Relaxed structures from a DFT study of interstitial Ga in GaP (F-43m)

They can include metastable forms and reference structures, such as a clean host or a free molecule. Learned potentials proposed many of the starting structures, and made any amorphous part.

A periodic cell (Ga129P128, charge +3), relaxed in HSE06:
257
Lattice="-10.9302 10.9302 10.9302 10.9302 -10.9302 10.9302 10.9302 10.9302 -10.9302" pbc="T T T"
P 9.555 9.556 -6.824
Ga 8.087 8.088 -5.354
P 9.58 6.817 -4.084
P 6.816 9.581 -4.084
Ga 8.187 5.449 -2.716
Ga 13.659 5.463 -2.73
Ga 5.448 8.187 -2.716
Ga 10.925 8.189 -2.697
Ga 8.188 10.925 -2.697
Ga 5.462 13.659 -2.73
P 12.294 1.365 -1.366
P 4.106 4.106 -1.374
P 9.568 4.096 -1.364
P 15.026 4.098 -1.366
P 6.832 6.833 -1.364
P 12.3 6.825 -1.357
P 4.096 9.568 -1.364
P 9.563 9.564 -1.353
P 1.364 12.295 -1.366
P 6.824 12.3 -1.357
P 4.098 15.027 -1.366
Ga 10.93 0 0
Ga 2.747 2.748 -0.015
Ga 8.204 2.731 0.002
Ga 13.651 2.737 -0.004
Ga 5.467 5.468 0.004
Ga 10.927 5.462 0.007
Ga 2.731 8.204 0.002
Ga 8.193 8.194 0.012
Ga 0 10.931 0
Ga 5.462 10.928 0.007
Ga 2.736 13.651 -0.004
P 4.135 1.394 1.339
P 1.393 4.135 1.339
P 6.845 -1.367 1.366
P 12.293 -1.367 1.365
P 9.568 1.367 1.365
P 15.015 1.367 1.365
P 6.841 4.106 1.363
P 12.295 4.099 1.368
P -1.367 6.845 1.366
P 4.105 6.841 1.363
P 9.565 6.832 1.368
P 1.367 9.568 1.365
P 6.832 9.566 1.368
P -1.367 12.293 1.365
P 4.098 12.295 1.368
P 1.367 15.016 1.366
Ga 10.93 -2.732 2.732
Ga 0 0 2.732
Ga 2.899 0 2.732
Ga 8.213 0 2.732
Ga 13.647 0 2.732
Ga 18.961 0 2.732
Ga 5.501 2.742 2.738
Ga 10.93 2.733 2.732
Ga 16.359 2.742 2.727
Ga -0.001 2.9 2.733
Ga 2.741 5.502 2.738
Ga 8.205 5.468 2.735
Ga 13.655 5.468 2.73
Ga 0 8.214 2.732
Ga 5.468 8.205 2.735
Ga 10.93 8.198 2.732
Ga -2.733 10.931 2.732
Ga 2.732 10.931 2.732
Ga 8.197 10.931 2.732
Ga 0 13.647 2.732
Ga 5.468 13.656 2.729
Ga 2.741 16.36 2.727
Ga 0 18.961 2.732
P 12.294 -4.098 4.097
P 4.135 -1.393 4.126
P 9.568 -1.367 4.099
P 15.015 -1.367 4.099
P 1.374 1.375 4.107
P 6.845 1.367 4.099
P 12.293 1.367 4.1
P 17.725 1.394 4.126
P -1.394 4.135 4.126
P 4.114 4.114 4.082
P 9.566 4.099 4.097
P 15.02 4.106 4.102
P 1.367 6.846 4.099
P 6.834 6.834 4.094
P 12.295 6.832 4.097
P -1.367 9.568 4.1
P 4.098 9.566 4.097
P 9.563 9.563 4.095
P -4.099 12.295 4.097
P 1.367 12.293 4.1
P 6.832 12.295 4.097
P -1.367 15.016 4.099
P 4.105 15.02 4.102
P 1.393 17.726 4.126
Ga 2.747 -2.747 5.48
Ga 8.204 -2.73 5.463
Ga 13.651 -2.736 5.469
Ga 5.501 0.006 5.474
Ga 10.93 0 5.465
Ga 16.359 -0.005 5.474
Ga -2.748 2.748 5.48
Ga 8.21 2.737 5.469
Ga 13.656 2.731 5.463
Ga 0.005 5.502 5.474
Ga 5.481 5.482 5.476
Ga 10.933 5.463 5.458
Ga -2.731 8.204 5.463
Ga 2.736 8.21 5.469
Ga 8.199 8.2 5.459
Ga 0 10.931 5.465
Ga 5.462 10.933 5.458
Ga -2.737 13.651 5.469
Ga 2.731 13.657 5.463
Ga -0.006 16.36 5.474
Ga -0.001 0 5.632
Ga 2.843 2.843 5.575
P 4.106 -4.106 6.838
P 9.568 -4.096 6.829
P 15.026 -4.098 6.83
P 6.841 -1.369 6.838
P 12.294 -1.364 6.831
P 4.114 1.35 6.846
P 9.566 1.365 6.831
P 15.02 1.37 6.838
P -4.106 4.106 6.839
P 1.35 4.114 6.846
P 6.834 4.098 6.83
P 12.292 4.097 6.829
P -1.37 6.841 6.838
P 4.098 6.834 6.83
P 9.56 6.825 6.822
P -4.096 9.568 6.829
P 1.364 9.566 6.831
P 6.824 9.561 6.822
P -1.365 12.295 6.831
P 4.096 12.293 6.829
P -4.098 15.027 6.83
P 1.37 15.02 6.838
P 1.393 -1.393 6.867
P -1.394 1.394 6.867
Ga 13.659 -5.462 8.195
Ga 8.187 -5.448 8.181
Ga 5.467 -2.728 8.2
Ga 10.927 -2.725 8.195
Ga 2.741 0.006 8.234
Ga 8.205 0.003 8.2
Ga 13.655 -0.003 8.2
Ga 0.005 2.742 8.234
Ga 5.481 2.744 8.214
Ga 10.933 2.726 8.195
Ga 13.673 5.449 8.181
Ga -2.729 5.468 8.2
Ga 2.743 5.482 8.214
Ga 8.201 5.463 8.195
Ga -5.449 8.187 8.181
Ga 0.003 8.205 8.2
Ga 5.462 8.202 8.195
Ga 10.936 8.189 8.161
Ga -2.725 10.928 8.195
Ga 2.725 10.933 8.195
Ga 8.188 10.936 8.161
Ga -5.463 13.659 8.195
Ga -0.003 13.656 8.2
Ga 5.448 13.674 8.181
P 9.58 -6.816 9.549
P 12.28 6.817 9.549
P 9.537 9.537 9.528
P -6.817 9.581 9.549
P 6.816 12.28 9.549
P 6.832 -4.096 9.565
P 12.3 -4.089 9.557
P 4.105 -1.369 9.573
P 9.565 -1.364 9.564
P 1.367 1.367 9.578
P 6.834 1.362 9.566
P -1.37 4.106 9.573
P 4.098 4.098 9.566
P 9.56 4.09 9.557
P -4.096 6.833 9.565
P 1.362 6.834 9.566
P 6.824 6.824 9.556
P -1.365 9.566 9.564
P 4.089 9.561 9.557
P -4.09 12.3 9.557
Ga 8.087 -8.087 10.82
Ga -8.088 8.088 10.82
Ga 5.448 -5.448 10.919
Ga 10.925 -5.429 10.921
Ga 2.731 -2.73 10.936
Ga 8.193 -2.72 10.926
Ga 0 0 10.946
Ga 5.468 0.003 10.937
Ga -2.731 2.731 10.936
Ga 2.736 2.737 10.942
Ga 8.199 2.727 10.932
Ga -5.449 5.449 10.919
Ga 10.936 5.429 10.921
Ga 0.003 5.468 10.937
Ga 5.462 5.463 10.934
Ga -2.721 8.194 10.926
Ga 2.726 8.2 10.932
Ga 8.182 8.183 10.915
Ga -5.429 10.925 10.921
Ga 5.429 10.936 10.921
P 9.555 -9.556 12.289
P 6.816 -6.816 12.313
P 4.096 -4.096 12.301
P 1.367 -1.367 12.3
P 6.832 -1.364 12.298
P -1.367 1.367 12.3
P 4.098 1.365 12.298
P -4.096 4.097 12.301
P 1.364 4.099 12.298
P 6.824 4.09 12.293
P -6.817 6.817 12.313
P -1.365 6.832 12.298
P 4.089 6.825 12.293
P 9.536 6.796 12.269
P 6.795 9.537 12.269
P -9.556 9.556 12.288
Ga 8.188 -5.429 13.657
Ga 5.462 -2.725 13.66
Ga 2.732 0 13.663
Ga 0 2.733 13.663
Ga 5.462 2.726 13.666
Ga 8.188 5.429 13.668
Ga -2.726 5.463 13.66
Ga 2.725 5.463 13.666
Ga -5.429 8.189 13.657
Ga 5.429 8.189 13.668
P 6.824 -4.089 15.033
P 4.098 -1.364 15.027
P 1.367 1.367 15.025
P -1.365 4.099 15.027
P 4.096 4.097 15.025
P -4.09 6.825 15.032
P 6.816 6.817 15.013
Ga 5.462 -5.462 16.391
Ga 2.736 -2.736 16.383
Ga 0 0 16.379
Ga 5.468 -0.003 16.388
Ga -2.737 2.737 16.383
Ga 2.731 2.731 16.389
Ga 5.448 5.449 16.406
Ga -5.463 5.463 16.391
Ga -0.003 5.468 16.388
P 1.367 -1.367 17.748
P -1.367 1.367 17.748
P 4.098 -4.098 17.759
P 4.105 1.37 17.752
P -4.098 4.098 17.759
P 1.37 4.106 17.752
Ga 2.741 -0.005 19.092
Ga -0.006 2.742 19.092
P 1.393 1.394 20.458
Ga 0 0 21.694

A periodic cell (Ga129P128, charge +2, net moment 1 μB), relaxed in HSE06:
257
Lattice="-10.9302 10.9302 10.9302 10.9302 -10.9302 10.9302 10.9302 10.9302 -10.9302" pbc="T T T"
P 9.547 9.547 -6.84
Ga 8.182 8.182 -5.457
Ga 13.656 8.168 -5.453
Ga 8.168 13.656 -5.453
Ga 10.848 10.848 -5.383
P 9.563 6.828 -4.099
P 15.031 6.822 -4.092
P 12.304 9.547 -4.082
P 6.828 9.563 -4.099
P 9.547 12.305 -4.082
P 6.822 15.031 -4.092
Ga 16.388 2.735 -2.736
Ga 8.199 5.461 -2.734
Ga 13.66 5.458 -2.729
Ga 5.461 8.199 -2.734
Ga 10.922 8.182 -2.717
Ga 8.182 10.922 -2.717
Ga 5.458 13.66 -2.729
Ga 2.734 16.389 -2.736
P 12.297 1.368 -1.365
P 4.122 4.122 -1.403
P 9.572 4.101 -1.373
P 15.027 4.097 -1.365
P 6.836 6.836 -1.371
P 12.299 6.826 -1.362
P 4.101 9.573 -1.373
P 9.563 9.564 -1.363
P 1.368 12.298 -1.365
P 6.826 12.299 -1.362
P 4.096 15.027 -1.365
Ga 2.732 2.732 -0.149
Ga 16.39 0.002 0.003
Ga 8.226 2.726 -0.012
Ga 13.662 2.732 0.001
Ga 19.098 2.739 -0.012
Ga 5.475 5.475 -0.01
Ga 10.934 5.462 0.003
Ga 16.386 5.468 -0.003
Ga 2.725 8.226 -0.012
Ga 8.199 8.199 0.003
Ga 13.66 8.194 0.007
Ga 5.462 10.935 0.003
Ga 10.926 10.926 0.009
Ga 2.732 13.662 0.001
Ga 8.193 13.66 0.007
Ga 0.002 16.39 0.003
Ga 5.468 16.386 -0.003
Ga 2.738 19.099 -0.012
P 4.127 1.338 1.338
P 20.457 1.342 1.342
P 1.337 4.127 1.338
P 6.867 4.122 1.342
P 4.122 6.868 1.342
P 1.342 20.457 1.342
P 12.297 -1.366 1.368
P 9.573 1.365 1.365
P 15.026 1.366 1.367
P 12.298 4.098 1.367
P 17.751 4.1 1.365
P 9.572 6.838 1.364
P 15.027 6.83 1.368
P 1.364 9.574 1.365
P 6.837 9.573 1.364
P -1.366 12.298 1.368
P 4.098 12.299 1.367
P 1.366 15.026 1.367
P 6.83 15.027 1.368
P 4.099 17.751 1.365
Ga 16.388 -2.737 2.735
Ga 2.732 -0.149 2.733
Ga 8.226 -0.013 2.726
Ga 13.662 0 2.733
Ga 19.098 -0.013 2.739
Ga -0.15 2.732 2.733
Ga 2.732 2.732 2.733
Ga 5.613 2.732 2.733
Ga 10.94 2.732 2.733
Ga 16.384 2.732 2.733
Ga 8.226 5.477 2.739
Ga 13.662 5.464 2.733
Ga 2.732 5.614 2.733
Ga -0.013 8.226 2.726
Ga 5.477 8.226 2.739
Ga 10.936 8.201 2.735
Ga 2.732 10.94 2.733
Ga 8.201 10.936 2.735
Ga 0 13.662 2.733
Ga 5.464 13.662 2.733
Ga -2.737 16.389 2.735
Ga 2.732 16.385 2.733
Ga -0.013 19.099 2.739
P 4.122 -1.403 4.123
P 9.572 -1.373 4.101
P 15.027 -1.366 4.097
P 1.337 1.337 4.127
P 6.867 1.342 4.123
P 12.298 1.366 4.099
P 17.751 1.365 4.1
P -1.404 4.123 4.123
P 4.127 4.127 4.127
P 9.573 4.1 4.1
P 15.026 4.098 4.099
P 6.847 6.848 4.091
P 12.297 6.83 4.097
P 1.342 6.868 4.123
P -1.374 9.573 4.101
P 4.099 9.574 4.1
P 9.568 9.568 4.096
P 1.366 12.299 4.099
P 6.83 12.297 4.097
P -1.366 15.027 4.097
P 4.098 15.026 4.099
P 1.364 17.751 4.1
Ga 8.199 -2.735 5.462
Ga 13.66 -2.729 5.459
Ga 5.475 -0.011 5.476
Ga 10.934 0.002 5.462
Ga 16.386 -0.004 5.469
Ga 8.226 2.739 5.478
Ga 13.662 2.732 5.464
Ga -0.011 5.475 5.476
Ga 5.546 5.547 5.547
Ga 10.938 5.468 5.469
Ga 16.39 5.462 5.462
Ga -2.735 8.199 5.462
Ga 2.738 8.226 5.478
Ga 8.212 8.213 5.473
Ga 13.664 8.194 5.459
Ga 0.002 10.935 5.462
Ga 5.468 10.939 5.469
Ga -2.73 13.66 5.459
Ga 2.732 13.662 5.464
Ga 8.193 13.665 5.459
Ga -0.004 16.386 5.469
Ga 5.462 16.39 5.462
Ga 2.732 2.732 5.614
P 9.563 -4.099 6.829
P 15.031 -4.092 6.823
P 6.836 -1.371 6.836
P 12.299 -1.362 6.827
P 9.572 1.364 6.838
P 15.027 1.368 6.831
P 6.847 4.09 6.848
P 12.297 4.097 6.831
P -1.372 6.836 6.836
P 4.09 6.848 6.848
P 9.566 6.831 6.832
P 15.026 6.826 6.827
P -4.099 9.564 6.829
P 1.363 9.573 6.838
P 6.831 9.566 6.832
P 12.293 9.557 6.823
P -1.362 12.299 6.827
P 4.096 12.298 6.831
P 9.557 12.294 6.823
P -4.093 15.031 6.823
P 1.368 15.027 6.831
P 6.826 15.026 6.827
P 4.122 1.342 6.868
P 1.342 4.123 6.868
Ga 8.182 -5.458 8.183
Ga 13.656 -5.453 8.169
Ga 5.461 -2.735 8.2
Ga 10.922 -2.718 8.183
Ga 2.725 -0.013 8.227
Ga 8.199 0.003 8.2
Ga 13.66 0.006 8.194
Ga -0.013 2.726 8.227
Ga 5.477 2.739 8.227
Ga 10.936 2.734 8.201
Ga -2.735 5.461 8.2
Ga 2.738 5.477 8.227
Ga 8.212 5.473 8.213
Ga -5.458 8.182 8.183
Ga 0.003 8.199 8.2
Ga 5.472 8.213 8.213
Ga 10.933 8.196 8.196
Ga -2.718 10.922 8.183
Ga 2.734 10.936 8.201
Ga 8.195 10.933 8.196
Ga -5.453 13.656 8.169
Ga 0.006 13.66 8.194
P 9.547 -6.84 9.547
P 12.304 -4.082 9.547
P -6.84 9.547 9.547
P -4.083 12.304 9.547
P 6.828 -4.099 9.564
P 4.101 -1.373 9.573
P 9.563 -1.364 9.564
P 1.364 1.365 9.574
P 6.837 1.364 9.573
P -1.374 4.101 9.573
P 4.099 4.1 9.574
P 9.568 4.096 9.569
P -4.099 6.828 9.564
P 1.363 6.838 9.573
P 6.831 6.831 9.567
P 12.293 6.822 9.557
P -1.364 9.564 9.564
P 4.095 9.568 9.569
P 9.558 9.559 9.559
P 6.822 12.294 9.557
Ga 10.848 -5.384 10.849
Ga -5.384 10.848 10.849
Ga 8.182 -2.718 10.923
Ga 5.462 0.002 10.935
Ga 10.926 0.008 10.927
Ga 2.732 2.732 10.941
Ga 8.201 2.735 10.937
Ga 0.002 5.462 10.935
Ga 5.468 5.468 10.939
Ga -2.718 8.182 10.923
Ga 2.734 8.201 10.937
Ga 8.195 8.196 10.934
Ga 0.008 10.927 10.927
Ga 10.919 10.92 10.92
P 9.547 -4.082 12.305
P 1.368 -1.366 12.298
P 6.826 -1.362 12.299
P -1.366 1.368 12.298
P 4.098 1.366 12.299
P 1.366 4.098 12.299
P 6.83 4.097 12.298
P -1.362 6.826 12.299
P 4.096 6.83 12.298
P 9.557 6.822 12.294
P -4.083 9.547 12.305
P 6.822 9.557 12.294
Ga 8.168 -5.453 13.656
Ga 5.458 -2.729 13.661
Ga 2.732 0 13.663
Ga 8.193 0.006 13.661
Ga 0 2.732 13.663
Ga 5.464 2.732 13.663
Ga -2.73 5.458 13.661
Ga 2.732 5.464 13.663
Ga -5.453 8.168 13.656
Ga 0.006 8.194 13.661
P 6.822 -4.092 15.032
P 4.096 -1.366 15.028
P 1.366 1.366 15.027
P 6.83 1.368 15.028
P -1.366 4.097 15.028
P 4.098 4.098 15.027
P -4.093 6.822 15.032
P 1.368 6.83 15.028
P 6.826 6.826 15.026
Ga 0.002 0.002 16.391
Ga 5.468 -0.004 16.387
Ga 2.732 2.732 16.385
Ga -0.004 5.468 16.387
Ga 5.462 5.462 16.391
P 4.099 1.365 17.752
P 1.364 4.1 17.752
Ga 2.738 -0.013 19.099
Ga -0.013 2.739 19.099
P 1.342 1.342 20.458

A periodic cell (Ga129P128, charge +1), relaxed in HSE06:
257
Lattice="-10.9302 10.9302 10.9302 10.9302 -10.9302 10.9302 10.9302 10.9302 -10.9302" pbc="T T T"
P 9.561 9.561 -6.829
Ga 10.929 5.459 -5.461
Ga 8.193 8.194 -5.461
Ga 13.654 8.158 -5.425
Ga 10.916 10.916 -5.443
Ga 8.157 13.655 -5.425
P 12.296 4.096 -4.097
P 9.567 6.833 -4.1
P 15.036 6.811 -4.078
P 6.832 9.568 -4.1
P 12.299 9.559 -4.091
P 4.095 12.297 -4.096
P 9.558 12.299 -4.091
P 6.81 15.036 -4.078
Ga 10.93 2.73 -2.732
Ga 8.205 5.466 -2.734
Ga 13.66 5.453 -2.72
Ga 5.466 8.206 -2.734
Ga 10.929 8.193 -2.726
Ga 8.193 10.929 -2.726
Ga 5.452 13.66 -2.72
P 4.188 4.189 -1.456
P 6.838 1.369 -1.371
P 12.296 1.366 -1.365
P 9.566 4.099 -1.367
P 15.029 4.093 -1.36
P 12.296 6.829 -1.363
P 6.851 6.852 -1.374
P 4.099 9.567 -1.367
P 9.569 9.57 -1.367
P 1.365 12.296 -1.365
P 6.828 12.297 -1.363
P 4.092 15.029 -1.36
Ga 2.857 2.857 -0.125
Ga 10.931 0.002 0.002
Ga 8.204 2.734 -0.001
Ga 13.66 2.73 0.003
Ga 19.105 2.746 -0.014
Ga 5.504 5.505 0.008
Ga 10.93 5.464 0.002
Ga 16.388 5.469 -0.001
Ga 2.733 8.204 -0.001
Ga 8.209 8.21 0.002
Ga 13.66 8.198 0.001
Ga 0.002 10.932 0.003
Ga 5.464 10.931 0.002
Ga 2.729 13.661 0.002
Ga 8.197 13.66 0.001
Ga 5.468 16.389 -0.001
Ga 2.745 19.106 -0.014
P 6.838 -1.371 1.369
P 12.296 -1.365 1.366
Ga 1.366 1.365 1.367
P 4.13 1.366 1.366
P 9.563 1.366 1.366
P 15.028 1.366 1.366
P 20.461 1.366 1.366
P 1.365 4.131 1.366
P 6.838 4.104 1.363
P 12.296 4.097 1.366
P 17.753 4.104 1.369
P 4.103 6.839 1.363
P 9.566 6.833 1.366
P 1.365 9.564 1.366
P 6.833 9.567 1.366
P -1.366 12.296 1.366
P 4.097 12.296 1.366
P 1.365 15.029 1.366
P 4.103 17.754 1.369
P 1.365 20.462 1.366
Ga 10.93 -2.732 2.73
Ga 8.204 -0.002 2.734
Ga 13.66 0.002 2.73
Ga 19.105 -0.014 2.746
Ga 5.487 2.746 2.746
Ga 10.931 2.73 2.73
Ga 16.388 2.734 2.734
Ga 2.745 5.487 2.746
Ga 8.203 5.469 2.733
Ga 13.661 5.464 2.73
Ga -0.002 8.204 2.734
Ga 5.468 8.204 2.733
Ga 10.932 8.198 2.732
Ga 2.729 10.932 2.73
Ga 8.197 10.932 2.732
Ga 0.002 13.661 2.73
Ga 5.464 13.662 2.73
Ga 2.733 16.388 2.734
Ga -0.015 19.106 2.746
Ga 2.857 -0.125 2.858
Ga -0.126 2.857 2.857
P 12.296 -4.097 4.096
P 9.566 -1.367 4.1
P 15.029 -1.36 4.093
P 1.365 1.366 4.131
P 6.838 1.363 4.104
P 12.296 1.366 4.098
P 17.753 1.369 4.104
P 4.1 4.101 4.101
P 9.563 4.093 4.093
P 15.025 4.099 4.1
P 1.362 6.839 4.104
P 6.829 6.83 4.095
P 12.295 6.829 4.096
P -1.368 9.567 4.1
P 4.092 9.563 4.093
P 9.562 9.563 4.096
P -4.097 12.297 4.096
P 1.365 12.296 4.098
P 6.828 12.296 4.096
P -1.361 15.029 4.093
P 4.099 15.026 4.1
P 1.368 17.754 4.104
P 4.188 -1.457 4.189
P -1.457 4.189 4.189
Ga 10.929 -5.461 5.459
Ga 8.205 -2.734 5.467
Ga 13.66 -2.721 5.453
Ga 5.504 0.007 5.505
Ga 10.93 0.002 5.465
Ga 16.388 -0.001 5.469
Ga 2.745 2.746 5.487
Ga 8.203 2.733 5.469
Ga 13.661 2.73 5.465
Ga 0.007 5.505 5.505
Ga 5.468 5.469 5.469
Ga 10.932 5.453 5.453
Ga 16.386 5.466 5.467
Ga -2.735 8.206 5.467
Ga 2.732 8.204 5.469
Ga 8.195 8.196 5.457
Ga 13.663 8.193 5.459
Ga 0.001 10.931 5.465
Ga 5.452 10.933 5.453
Ga 10.928 10.929 5.458
Ga -2.721 13.66 5.453
Ga 2.729 13.662 5.465
Ga 8.193 13.663 5.459
Ga 5.466 16.387 5.467
P 9.567 -4.1 6.833
P 15.036 -4.078 6.811
P 12.296 -1.364 6.829
P 4.103 1.363 6.839
P 9.566 1.366 6.834
P 1.362 4.104 6.839
P 6.829 4.095 6.83
P 12.295 4.096 6.829
P 4.094 6.83 6.83
P 9.556 6.811 6.811
P 15.024 6.833 6.833
P -4.101 9.568 6.833
P 1.365 9.567 6.834
P 6.81 9.556 6.811
P 12.293 9.559 6.824
P -1.364 12.297 6.829
P 4.095 12.296 6.829
P 9.558 12.293 6.824
P -4.079 15.036 6.811
P 6.832 15.025 6.833
P 6.851 -1.374 6.852
P -1.375 6.852 6.852
Ga 8.193 -5.461 8.194
Ga 13.654 -5.426 8.158
Ga 5.466 -2.734 8.206
Ga 10.929 -2.726 8.194
Ga 2.733 -0.002 8.205
Ga 8.209 0.002 8.21
Ga 13.66 0.001 8.198
Ga -0.002 2.734 8.205
Ga 5.469 2.733 8.204
Ga 10.932 2.731 8.198
Ga -2.735 5.466 8.206
Ga 2.732 5.469 8.204
Ga 8.195 5.457 8.196
Ga 13.663 5.459 8.194
Ga -5.462 8.194 8.194
Ga 0.002 8.21 8.21
Ga 5.456 8.196 8.196
Ga 10.937 8.158 8.158
Ga -2.727 10.929 8.194
Ga 2.731 10.932 8.198
Ga 8.157 10.938 8.158
Ga -5.426 13.655 8.158
Ga 5.458 13.663 8.193
P 9.473 9.474 9.474
P 9.561 -6.829 9.562
P 6.832 -4.1 9.568
P 12.299 -4.092 9.559
P 4.099 -1.367 9.567
P 9.569 -1.367 9.57
P 1.365 1.366 9.564
P 6.833 1.366 9.567
P -1.368 4.099 9.567
P 4.092 4.093 9.564
P 9.562 4.096 9.563
P -4.101 6.833 9.568
P 1.365 6.833 9.567
P 6.81 6.811 9.556
P 12.293 6.824 9.559
P -6.83 9.562 9.562
P -1.367 9.57 9.57
P 4.095 9.563 9.563
P 6.823 12.293 9.559
Ga 10.804 10.805 10.805
Ga 10.916 -5.443 10.917
Ga 8.193 -2.726 10.93
Ga 0.002 0.002 10.932
Ga 5.464 0.002 10.931
Ga 2.729 2.73 10.932
Ga 8.197 2.731 10.933
Ga 0.001 5.464 10.931
Ga 5.452 5.453 10.933
Ga 10.928 5.458 10.929
Ga -2.727 8.193 10.93
Ga 2.731 8.198 10.933
Ga 8.157 8.158 10.938
Ga -5.444 10.916 10.917
Ga 5.457 10.929 10.929
P 4.095 -4.097 12.297
P 9.558 -4.092 12.3
P 1.365 -1.365 12.297
P 6.828 -1.364 12.297
P -1.366 1.366 12.297
P 4.097 1.366 12.297
P -4.097 4.096 12.297
P 1.365 4.097 12.297
P 6.828 4.096 12.296
P -1.364 6.829 12.297
P 4.095 6.829 12.296
P 9.558 6.824 12.294
P 6.823 9.559 12.294
Ga 8.157 -5.426 13.655
Ga 5.452 -2.721 13.66
Ga 2.729 0.002 13.661
Ga 8.197 0.001 13.661
Ga 0.002 2.73 13.661
Ga 5.464 2.73 13.662
Ga -2.721 5.453 13.66
Ga 2.729 5.464 13.662
Ga 8.193 5.459 13.664
Ga -5.426 8.158 13.655
Ga 5.458 8.193 13.664
P 6.81 -4.078 15.037
P 4.092 -1.36 15.029
P 1.365 1.366 15.029
P -1.361 4.093 15.029
P 4.099 4.099 15.026
P -4.079 6.811 15.037
P 6.832 6.833 15.025
Ga 5.469 -0.001 16.389
Ga 2.733 2.734 16.389
Ga 5.466 5.466 16.387
P 4.103 1.369 17.754
P 1.368 4.104 17.754
Ga 2.745 -0.014 19.106
Ga -0.014 2.746 19.106
P 1.365 1.366 20.462
